Relaxed structures from a DFT study of these cases:
- a top Zn atom (originally bonded to 4 F and 1 O) carrying 1 Cl (the surface has 1 F fewer) on fluorinated wurtzite ZnO(10-10), with 11.9 F per nm²
- the reaction Zn* + 2 F* → Zn vacancy + ZnF2(g) at a top Zn atom (originally bonded to 4 F and 1 O) on fluorinated wurtzite ZnO(10-10), with 11.9 F per nm²
- the reaction ZnCl2* → Zn vacancy + ZnCl2(g) at a top Zn atom (originally bonded to 4 F and 1 O) on fluorinated wurtzite ZnO(10-10), with 11.9 F per nm²
- the reaction ZnCl* + F* + HCl(g) → ZnCl2* + HF(g) at a top Zn atom (originally bonded to 4 F and 1 O) on fluorinated wurtzite ZnO(10-10), with 11.9 F per nm²
- the reaction Zn* + 2 F* + 2 HCl(g) → Zn vacancy + ZnCl2(g) + 2 HF(g) at a top Zn atom (originally bonded to 4 F and 1 O) on fluorinated wurtzite ZnO(10-10), with 11.9 F per nm²
- the reaction Zn* + 2 F* + 2 SiCl4(g) → Zn vacancy + ZnCl2(g) + 2 SiFCl3(g) at a top Zn atom (originally bonded to 4 F and 1 O) on fluorinated wurtzite ZnO(10-10), with 11.9 F per nm²
- a top Zn atom (originally bonded to 4 F and 1 O) carrying 2 Cl (the surface has 2 F fewer) on fluorinated wurtzite ZnO(10-10), with 11.9 F per nm²
- the reaction ZnCl* + F* + SiCl4(g) → ZnCl2* + SiFCl3(g) at a top Zn atom (originally bonded to 4 F and 1 O) on fluorinated wurtzite ZnO(10-10), with 11.9 F per nm²

They can include metastable forms and reference structures, such as a clean host or a free molecule. Learned potentials proposed many of the starting structures, and made any amorphous part.

A slab (Cl2F30O48Zn64), relaxed in r2SCAN+rVV10 with the first 72 atoms held:
144
Lattice="12.232 0 0 -5.4269 10.9622 0 0 0 32.5" pbc="T T F"
F 7.604 2.604 6
F 3.189 5.344 6
F -1.225 8.085 6
F 6.592 10.825 6
F 5.708 0.108 6.566
F 1.293 2.848 6.566
F 9.11 5.589 6.566
F 4.696 8.329 6.566
Zn 0.763 1.065 7.164
Zn 8.58 3.806 7.164
Zn 4.166 6.546 7.164
Zn -0.249 9.287 7.164
Zn 6.806 1.475 7.353
Zn 2.391 4.216 7.353
Zn -2.023 6.957 7.353
Zn 5.794 9.697 7.353
O 2.419 0.333 7.753
O 10.237 3.073 7.753
O 5.822 5.814 7.753
O 1.407 8.554 7.753
F 8.484 0.379 7.923
F 4.069 3.119 7.923
F -0.345 5.86 7.923
F 7.472 8.6 7.923
O 11.643 0.29 8.563
Zn 10.093 1.431 8.645
O 7.228 3.031 8.563
Zn 5.678 4.171 8.645
O 2.813 5.771 8.563
Zn 1.264 6.912 8.645
O -1.601 8.512 8.563
Zn -3.151 9.652 8.645
Zn 3.641 1.34 8.679
Zn -0.774 4.081 8.679
Zn 7.043 6.822 8.679
Zn 2.629 9.562 8.679
F 5.519 0.695 8.988
F 1.105 3.436 8.988
F 8.922 6.176 8.988
F 4.507 8.917 8.988
Zn 12.2 0.006 10.413
Zn 7.785 2.747 10.413
Zn 3.371 5.487 10.413
Zn -1.044 8.228 10.413
O 9.46 1.704 10.505
O 5.045 4.444 10.505
O 0.63 7.185 10.505
O -3.784 9.925 10.505
O 3.331 1.725 10.573
O -1.083 4.466 10.573
O 6.734 7.206 10.573
O 2.319 9.947 10.573
Zn 6.114 0.017 10.766
Zn 1.699 2.757 10.766
Zn -2.716 5.498 10.766
Zn 5.102 8.238 10.766
Zn 9.171 0.023 11.44
Zn 10.832 2.724 11.447
Zn 4.756 2.763 11.44
Zn 0.342 5.504 11.44
Zn 6.417 5.465 11.447
Zn -4.073 8.244 11.44
Zn 2.002 8.205 11.447
Zn -2.412 10.946 11.447
O 0.27 1.677 11.48
O 6.446 1.766 11.519
O 8.087 4.417 11.48
O 2.031 4.507 11.519
O -2.384 7.247 11.519
O 3.673 7.158 11.48
O -0.742 9.898 11.48
O 5.433 9.988 11.519
O 2.482 0.293 13.343
O 8.661 0.386 13.308
Zn 0.799 1.328 13.346
O 10.297 3.034 13.344
O 4.248 3.131 13.308
O 5.892 5.776 13.346
O -0.162 5.875 13.309
Zn 4.204 6.8 13.344
O 1.465 8.515 13.339
O 7.662 8.6 13.312
Zn -0.215 9.552 13.348
Zn 6.983 1.406 13.373
Zn 8.611 4.071 13.353
Zn 2.572 4.153 13.374
Zn -1.842 6.892 13.377
Zn 5.989 9.627 13.37
Zn -0.504 4.123 14.045
Zn 2.907 9.591 14.036
Zn 3.909 1.383 14.057
Zn 7.343 6.841 14.059
O 5.546 0.343 14.213
O 1.134 3.085 14.204
O 8.98 5.809 14.23
O 4.546 8.56 14.191
O 11.676 0.335 14.331
O 7.251 3.072 14.322
O 2.837 5.822 14.331
O -1.559 8.555 14.344
Zn 9.997 1.365 14.416
Zn 5.58 4.111 14.428
Zn 1.161 6.857 14.431
Zn -3.239 9.586 14.425
F 3.295 2.053 15.832
F -1.037 4.788 15.848
F 6.74 7.535 15.825
F 2.291 10.219 15.823
Zn 1.419 2.729 16.1
Zn 9.306 5.432 16.144
Zn 4.864 8.183 16.079
Zn 0.425 10.932 16.107
Zn 0.09 0.06 16.182
Zn 7.881 2.809 16.182
Zn 3.45 5.555 16.19
Zn -0.929 8.292 16.202
O 9.41 1.641 16.263
O 4.981 4.399 16.263
O 0.634 7.159 16.295
O -3.797 9.88 16.272
F 6.266 1.747 16.876
F 1.815 4.508 16.902
F -2.548 7.233 16.879
F 5.275 9.958 16.85
O 0.207 1.723 17.045
O 7.963 4.494 16.976
O 3.631 7.219 17.036
O -0.786 9.945 17.068
Zn 9.016 0.074 17.435
Zn 4.595 2.841 17.471
Zn 0.204 5.652 17.528
Zn 8.011 8.318 17.474
Zn 6.339 5.205 17.642
Zn 10.765 2.354 17.663
Zn 2.009 7.984 17.66
Zn -2.443 10.657 17.668
F 3.497 1.482 18.265
F 6.885 6.975 18.26
F 2.46 9.767 18.276
Cl -1.337 4.381 18.669
F 9.891 1.079 18.825
F 5.404 3.977 18.815
F -3.404 9.437 18.826
Cl 0.996 6.853 19.336

A slab (Cl2F30O48Zn64), relaxed in r2SCAN+rVV10 with the first 72 atoms held:
144
Lattice="12.232 0 0 -5.4269 10.9622 0 0 0 32.5" pbc="T T F"
F 7.604 2.604 6
F 3.189 5.344 6
F -1.225 8.085 6
F 6.592 10.825 6
F 5.708 0.108 6.566
F 1.293 2.848 6.566
F 9.11 5.589 6.566
F 4.696 8.329 6.566
Zn 0.763 1.065 7.164
Zn 8.58 3.806 7.164
Zn 4.166 6.546 7.164
Zn -0.249 9.287 7.164
Zn 6.806 1.475 7.353
Zn 2.391 4.216 7.353
Zn -2.023 6.957 7.353
Zn 5.794 9.697 7.353
O 2.419 0.333 7.753
O 10.237 3.073 7.753
O 5.822 5.814 7.753
O 1.407 8.554 7.753
F 8.484 0.379 7.923
F 4.069 3.119 7.923
F -0.345 5.86 7.923
F 7.472 8.6 7.923
O 11.643 0.29 8.563
Zn 10.093 1.431 8.645
O 7.228 3.031 8.563
Zn 5.678 4.171 8.645
O 2.813 5.771 8.563
Zn 1.264 6.912 8.645
O -1.601 8.512 8.563
Zn -3.151 9.652 8.645
Zn 3.641 1.34 8.679
Zn -0.774 4.081 8.679
Zn 7.043 6.822 8.679
Zn 2.629 9.562 8.679
F 5.519 0.695 8.988
F 1.105 3.436 8.988
F 8.922 6.176 8.988
F 4.507 8.917 8.988
Zn 12.2 0.006 10.413
Zn 7.785 2.747 10.413
Zn 3.371 5.487 10.413
Zn -1.044 8.228 10.413
O 9.46 1.704 10.505
O 5.045 4.444 10.505
O 0.63 7.185 10.505
O -3.784 9.925 10.505
O 3.331 1.725 10.573
O -1.083 4.466 10.573
O 6.734 7.206 10.573
O 2.319 9.947 10.573
Zn 6.114 0.017 10.766
Zn 1.699 2.757 10.766
Zn -2.716 5.498 10.766
Zn 5.102 8.238 10.766
Zn 9.171 0.023 11.44
Zn 10.832 2.724 11.447
Zn 4.756 2.763 11.44
Zn 0.342 5.504 11.44
Zn 6.417 5.465 11.447
Zn -4.073 8.244 11.44
Zn 2.002 8.205 11.447
Zn -2.412 10.946 11.447
O 0.27 1.677 11.48
O 6.446 1.766 11.519
O 8.087 4.417 11.48
O 2.031 4.507 11.519
O -2.384 7.247 11.519
O 3.673 7.158 11.48
O -0.742 9.898 11.48
O 5.433 9.988 11.519
O 2.476 0.3 13.336
O 8.664 0.383 13.309
O 10.302 3.03 13.345
O 4.249 3.131 13.308
Zn 8.621 4.07 13.348
O 5.889 5.786 13.34
O -0.166 5.862 13.313
Zn 4.199 6.806 13.349
O 1.464 8.504 13.342
O 7.657 8.603 13.31
Zn -0.211 9.549 13.344
Zn 0.796 1.337 13.352
Zn 6.989 1.404 13.37
Zn 2.577 4.155 13.378
Zn -1.842 6.889 13.373
Zn 5.984 9.63 13.369
Zn 3.916 1.377 14.046
Zn 2.897 9.593 14.045
Zn -0.504 4.115 14.067
Zn 7.335 6.848 14.063
O 5.553 0.338 14.206
O 1.146 3.09 14.233
O 8.974 5.813 14.226
O 4.54 8.566 14.19
O 11.676 0.334 14.329
O 7.257 3.074 14.311
O -1.576 8.564 14.32
Zn 9.996 1.364 14.427
Zn 5.589 4.115 14.413
O 2.846 5.814 14.359
Zn 1.162 6.841 14.429
Zn -3.253 9.6 14.419
F 3.302 1.981 15.834
F 6.726 7.556 15.826
F 2.286 10.214 15.834
F -1.062 4.726 15.872
Zn 1.435 2.712 16.118
Zn 9.303 5.43 16.131
Zn 4.856 8.229 16.087
Zn 0.422 10.945 16.105
Zn 0.079 0.063 16.19
Zn 7.865 2.809 16.173
O 5.037 4.42 16.249
Zn 3.519 5.603 16.205
Zn -0.945 8.306 16.166
O 9.395 1.647 16.263
O 0.59 7.141 16.27
O -3.798 9.892 16.272
F 6.252 1.76 16.868
F -2.547 7.232 16.871
F 5.266 9.985 16.886
O 0.141 1.742 17.007
O 8.001 4.475 17.001
O 3.595 7.288 17.028
O -0.77 9.933 17.064
Zn 9.005 0.104 17.468
Zn 4.582 2.868 17.473
Zn 8.016 8.327 17.47
Cl 2.059 4.357 17.613
Zn 6.378 5.196 17.649
Zn 0.085 5.79 17.623
Zn 1.954 8.026 17.634
Zn 10.737 2.429 17.656
Zn -2.423 10.654 17.669
F 3.543 1.459 18.277
F 6.905 6.974 18.258
F 2.447 9.784 18.296
Cl -1.382 4.471 18.732
F 9.848 1.172 18.834
F 5.416 3.989 18.815
F -3.394 9.438 18.822
F 0.86 7.051 18.883

A slab (Cl2F30O48Zn64), relaxed in r2SCAN+rVV10 with the first 72 atoms held:
144
Lattice="12.232 0 0 -5.4269 10.9622 0 0 0 32.5" pbc="T T F"
F 7.604 2.604 6
F 3.189 5.344 6
F -1.225 8.085 6
F 6.592 10.825 6
F 5.708 0.108 6.566
F 1.293 2.848 6.566
F 9.11 5.589 6.566
F 4.696 8.329 6.566
Zn 0.763 1.065 7.164
Zn 8.58 3.806 7.164
Zn 4.166 6.546 7.164
Zn -0.249 9.287 7.164
Zn 6.806 1.475 7.353
Zn 2.391 4.216 7.353
Zn -2.023 6.957 7.353
Zn 5.794 9.697 7.353
O 2.419 0.333 7.753
O 10.237 3.073 7.753
O 5.822 5.814 7.753
O 1.407 8.554 7.753
F 8.484 0.379 7.923
F 4.069 3.119 7.923
F -0.345 5.86 7.923
F 7.472 8.6 7.923
O 11.643 0.29 8.563
Zn 10.093 1.431 8.645
O 7.228 3.031 8.563
Zn 5.678 4.171 8.645
O 2.813 5.771 8.563
Zn 1.264 6.912 8.645
O -1.601 8.512 8.563
Zn -3.151 9.652 8.645
Zn 3.641 1.34 8.679
Zn -0.774 4.081 8.679
Zn 7.043 6.822 8.679
Zn 2.629 9.562 8.679
F 5.519 0.695 8.988
F 1.105 3.436 8.988
F 8.922 6.176 8.988
F 4.507 8.917 8.988
Zn 12.2 0.006 10.413
Zn 7.785 2.747 10.413
Zn 3.371 5.487 10.413
Zn -1.044 8.228 10.413
O 9.46 1.704 10.505
O 5.045 4.444 10.505
O 0.63 7.185 10.505
O -3.784 9.925 10.505
O 3.331 1.725 10.573
O -1.083 4.466 10.573
O 6.734 7.206 10.573
O 2.319 9.947 10.573
Zn 6.114 0.017 10.766
Zn 1.699 2.757 10.766
Zn -2.716 5.498 10.766
Zn 5.102 8.238 10.766
Zn 9.171 0.023 11.44
Zn 10.832 2.724 11.447
Zn 4.756 2.763 11.44
Zn 0.342 5.504 11.44
Zn 6.417 5.465 11.447
Zn -4.073 8.244 11.44
Zn 2.002 8.205 11.447
Zn -2.412 10.946 11.447
O 0.27 1.677 11.48
O 6.446 1.766 11.519
O 8.087 4.417 11.48
O 2.031 4.507 11.519
O -2.384 7.247 11.519
O 3.673 7.158 11.48
O -0.742 9.898 11.48
O 5.433 9.988 11.519
O 2.478 0.296 13.339
O 8.664 0.387 13.306
O 10.303 3.035 13.345
O 4.25 3.131 13.308
Zn 8.619 4.069 13.345
O 5.88 5.786 13.336
O -0.164 5.865 13.308
O 1.466 8.501 13.343
O 7.656 8.611 13.309
Zn -0.213 9.543 13.346
Zn 0.797 1.332 13.351
Zn 6.99 1.41 13.372
Zn 2.578 4.155 13.378
Zn 4.191 6.81 13.352
Zn -1.843 6.888 13.375
Zn 5.978 9.63 13.371
Zn 3.92 1.373 14.04
Zn 2.894 9.598 14.045
Zn -0.497 4.115 14.056
Zn 7.311 6.863 14.058
O 5.556 0.337 14.199
O 1.147 3.087 14.233
O 8.949 5.823 14.212
O 4.536 8.567 14.201
O 11.677 0.332 14.33
O 7.256 3.081 14.32
O -1.571 8.555 14.333
Zn 10 1.363 14.422
Zn 5.583 4.119 14.414
O 2.851 5.809 14.366
Zn 1.165 6.839 14.433
Zn -3.246 9.594 14.424
F 3.321 1.993 15.828
F -1.085 4.803 15.831
F 6.702 7.547 15.832
F 2.288 10.235 15.825
Zn 1.448 2.693 16.116
Zn 9.251 5.435 16.103
Zn 4.83 8.236 16.105
Zn 0.425 10.942 16.099
Zn 0.076 0.056 16.192
Zn 7.867 2.804 16.177
Zn 3.521 5.602 16.217
Zn -0.931 8.281 16.184
O 9.407 1.654 16.253
O 5.054 4.429 16.258
O 0.596 7.105 16.277
O -3.803 9.878 16.274
F 6.251 1.759 16.865
F -2.542 7.208 16.884
F 5.265 9.986 16.902
O 0.15 1.734 17.008
O 3.563 7.29 17.039
O -0.776 9.931 17.046
O 8.056 4.439 17.069
Zn 9.018 0.132 17.479
Zn 4.581 2.863 17.472
Zn 8.018 8.317 17.471
Zn 10.748 2.471 17.638
Cl 2.054 4.347 17.609
Zn -0.006 5.681 17.561
Zn 6.406 5.168 17.663
Zn 1.919 7.996 17.671
Zn -2.422 10.642 17.67
F 3.544 1.449 18.273
F -1.135 4.279 18.263
F 6.922 6.953 18.259
F 2.477 9.782 18.276
F 9.821 1.262 18.828
F 5.421 3.971 18.821
F -3.39 9.428 18.824
Cl 0.527 7.133 19.269
